Relaxed point defects in HgCd4Te5 (I-4m2)

Each is one defect in a periodic cell, named by the atoms that it adds and removes. Nearby atoms may have rearranged, and its site needn't be the most stable one. Unless it was free, the lattice is the bulk crystal's, which may come from another functional.

One Te vacancy (Cd24Hg6Te29), relaxed in r2SCAN+rVV10:
59
Lattice="9.2241 -4.6121 0 9.2241 9.2241 0 -16.1422 2.306 16.2775" pbc="T T T"
Hg 4.671 4.707 0.042
Hg 9.207 4.821 0.069
Te 4.626 -2.38 1.504
Te 4.554 2.251 1.502
Te 9.259 7.196 1.503
Hg 0.007 1.439 1.578
Te 9.205 2.383 1.64
Te 13.875 2.398 1.589
Cd 7.033 6.809 3.128
Cd 11.496 6.777 3.11
Cd 6.819 2.251 3.174
Cd 11.586 2.259 3.194
Cd 6.733 -2.427 3.298
Cd 2.455 2.184 3.324
Te 2.301 -0.14 4.85
Te 6.952 -0.071 4.799
Te 2.247 4.544 4.815
Te 6.902 4.547 4.822
Te -2.272 -0.112 4.857
Te 11.541 4.551 4.859
Cd 4.589 4.565 6.449
Cd 4.637 -0.053 6.463
Cd 0.013 -0.023 6.524
Cd -0.019 4.572 6.531
Cd 9.211 4.56 6.462
Cd 4.629 9.184 6.495
Te -0.01 -2.362 8.112
Te -4.586 2.273 8.124
Te 4.616 2.259 8.095
Te -0.027 6.89 8.13
Te 4.618 6.857 8.103
Te -0.001 2.27 8.157
Cd -6.918 2.269 9.737
Cd 2.306 6.875 9.745
Cd -2.306 2.303 9.815
Cd 2.33 2.284 9.775
Cd -2.336 6.919 9.793
Cd 6.923 6.859 9.772
Te -6.911 -0.037 11.36
Te -2.342 -0.043 11.397
Te -6.921 4.568 11.38
Te -2.247 4.618 11.437
Te 2.311 4.589 11.396
Te -2.335 9.204 11.462
Cd -9.246 4.574 13.004
Cd -4.595 4.576 12.997
Cd 0.024 8.997 13.023
Cd -4.638 -0.216 13.056
Cd 0.054 4.72 13.134
Cd -4.652 9.331 13.122
Te -9.278 2.21 14.579
Te -4.549 2.224 14.597
Te -9.205 6.896 14.626
Te -4.662 6.897 14.614
Te -14.176 2.3 14.858
Te 0.345 6.922 14.857
Hg -6.914 2.825 15.881
Hg -2.194 6.903 15.906
Hg -11.699 2.219 16.065
